Relaxed structures: R-3m BaNiF6(10-10) on P63mc CdSe(11-20)

1 cell of BaNiF6(10-10) on 1 of CdSe(11-20), with [0001] along [0001]; the film is strained by +3.4% and +2.0% in the plane and −1.3% along its normal. The learned potential PET-MAD placed the film on the substrate, for up to three pairs of terminations. DFT then relaxed up to 6 Å on each side of the interface, with the rest of the substrate held and the rest of the film rigid, and the same atoms of each slab alone.

The interface (9 Ba, 22 Cd, 54 F, 9 Ni and 22 Se atoms), relaxed in r2SCAN+rVV10:
116
Lattice="7.0487 0 0 0 7.4971 0 0 0 56" pbc="T T F"
Se 0.739 2.359 7.223
Se 4.264 5.131 7.223
Cd 3.142 2.926 7.92
Cd 6.669 4.565 7.918
Cd 7.027 1.241 9.465
Cd 3.5 6.252 9.464
Se 4.348 1.275 9.559
Se 0.823 6.218 9.558
Se 0.837 2.482 11.672
Cd 3.493 2.511 11.739
Se 4.361 5.013 11.673
Cd 7.017 4.984 11.74
Se 4.394 1.25 13.86
Cd 7.047 1.25 13.86
Se 0.87 6.248 13.86
Cd 3.523 6.248 13.86
Se 0.87 2.499 16.024
Cd 3.523 2.499 16.024
Se 4.394 4.998 16.024
Cd 7.047 4.998 16.024
Se 4.394 1.25 18.188
Cd 7.047 1.25 18.188
Se 0.87 6.248 18.188
Cd 3.523 6.248 18.188
Se 0.87 2.499 20.352
Cd 3.523 2.499 20.352
Se 4.394 4.998 20.352
Cd 7.047 4.998 20.352
Se 4.394 1.25 22.516
Cd 7.047 1.25 22.516
Se 0.87 6.248 22.516
Cd 3.523 6.248 22.516
Cd 6.952 4.729 24.456
Cd 3.479 2.625 24.604
Se 0.848 2.292 24.798
Se 4.363 5.14 24.756
Se 0.924 6.425 26.368
Cd 3.601 6.72 26.851
Se 4.393 1.752 26.971
Cd 6.93 1.256 27.407
Se 0.495 4.463 27.662
Cd 2.898 3.463 28.472
F 1.758 1.426 28.692
Se 3.71 5.768 29.248
F 6.586 0.119 29.439
F 6.842 2.639 29.708
Cd 6.179 5.39 29.667
Ni 1.053 1.484 30.416
F 2.626 2.973 30.68
Ba 4.74 1.393 31.031
F 2.265 0.322 31.054
F 0.449 5.169 31.351
F 5.228 3.957 31.917
F 0.219 1.498 31.989
F 5.27 6.417 31.981
Ni 6.285 5.153 32.809
Ba 2.712 5.145 32.885
F 5.045 1.411 33.492
F 0.273 3.889 33.518
F 0.289 6.391 33.549
F 2.863 0.163 34.081
F 2.855 2.64 34.069
F 5.082 5.139 34.195
Ba 0.39 1.401 34.873
Ni 3.902 1.403 34.874
F 2.605 5.153 35.512
F 4.959 0.165 35.576
F 4.958 2.636 35.585
F 0.46 3.917 36.231
F 0.463 6.391 36.233
F 2.816 1.401 36.302
Ni 1.534 5.152 36.938
Ba 5.06 5.152 36.938
F 0.256 1.404 37.577
F 2.61 3.914 37.64
F 2.609 6.385 37.65
F 5.159 0.168 38.295
F 5.162 2.642 38.298
F 0.466 5.149 38.366
Ba 2.71 1.403 39.002
Ni 6.233 1.403 39.002
F 4.955 5.153 39.641
F 0.26 0.165 39.704
F 0.259 2.636 39.714
F 5.165 1.401 40.43
F 2.809 3.917 40.36
F 2.812 6.391 40.362
Ba 0.36 5.152 41.067
Ni 3.884 5.152 41.067
F 2.605 1.404 41.705
F 4.959 3.914 41.769
F 4.958 6.385 41.778
F 0.46 0.168 42.424
F 0.463 2.642 42.426
F 2.816 5.149 42.495
Ni 1.532 1.403 43.126
Ba 5.044 1.405 43.138
F 2.594 0.161 43.839
F 2.592 2.646 43.844
F 0.354 5.159 43.883
F 0.446 1.399 44.54
F 5.258 3.908 44.539
F 5.258 6.407 44.546
Ba 2.805 5.154 45.23
Ni 6.285 5.155 45.293
F 4.81 1.409 45.854
F 0.284 3.923 46.055
F 0.283 6.383 46.065
F 2.698 0.119 46.635
F 2.686 2.681 46.632
F 5.183 5.148 46.665
Ba 0.209 1.406 47.146
Ni 3.757 1.406 47.329
F 4.846 0.201 48.011
F 4.826 2.628 48.012
F 2.677 1.4 48.723

The strained slab of R-3m BaNiF6(10-10) alone (9 Ba, 54 F and 9 Ni atoms), relaxed in r2SCAN+rVV10:
72
Lattice="7.0487 0 0 0 7.4971 0 0 0 33.6" pbc="T T F"
F 2.795 1.426 7.141
F 0.627 0.209 7.836
F 0.629 2.632 7.859
Ni 1.709 1.414 8.53
Ba 5.256 1.413 8.666
F 2.788 0.138 9.222
F 2.788 2.677 9.243
F 0.295 5.172 9.176
F 5.198 3.93 9.759
F 5.196 6.399 9.775
F 0.644 1.401 9.991
Ni 6.238 5.16 10.536
Ba 2.677 5.162 10.576
F 5.011 1.417 11.263
F 0.217 3.914 11.282
F 0.214 6.398 11.299
F 5.111 5.15 11.935
F 2.876 0.169 11.98
F 2.877 2.658 11.989
Ba 0.423 1.412 12.66
Ni 3.938 1.411 12.684
F 2.656 5.16 13.312
F 5.01 0.172 13.375
F 5.009 2.643 13.385
F 0.511 3.924 14.03
F 0.514 6.398 14.033
F 2.867 1.408 14.101
Ni 1.585 5.159 14.738
Ba 5.111 5.159 14.738
F 0.307 1.411 15.376
F 2.661 3.921 15.44
F 2.66 6.392 15.449
F 5.21 0.175 16.095
F 5.213 2.649 16.097
F 0.517 5.156 16.166
Ba 2.761 1.411 16.802
Ni 6.284 1.41 16.802
F 5.006 5.16 17.441
F 0.311 0.172 17.504
F 0.31 2.643 17.514
F 5.216 1.408 18.23
F 2.86 3.924 18.159
F 2.863 6.398 18.162
Ba 0.412 5.159 18.866
Ni 3.935 5.159 18.866
F 2.656 1.411 19.505
F 5.01 3.921 19.568
F 5.009 6.392 19.578
F 0.511 0.175 20.224
F 0.514 2.649 20.226
F 2.867 5.156 20.294
Ni 1.583 1.411 20.926
Ba 5.096 1.412 20.938
F 2.645 0.168 21.639
F 2.643 2.653 21.643
F 0.405 5.166 21.683
F 0.497 1.407 22.339
F 5.309 3.915 22.338
F 5.309 6.414 22.346
Ba 2.856 5.161 23.03
Ni 6.336 5.162 23.093
F 4.861 1.416 23.654
F 0.335 3.93 23.854
F 0.334 6.39 23.864
F 2.749 0.126 24.434
F 2.737 2.688 24.431
F 5.234 5.155 24.465
Ba 0.26 1.413 24.945
Ni 3.809 1.413 25.128
F 4.897 0.208 25.811
F 4.877 2.635 25.812
F 2.728 1.407 26.523
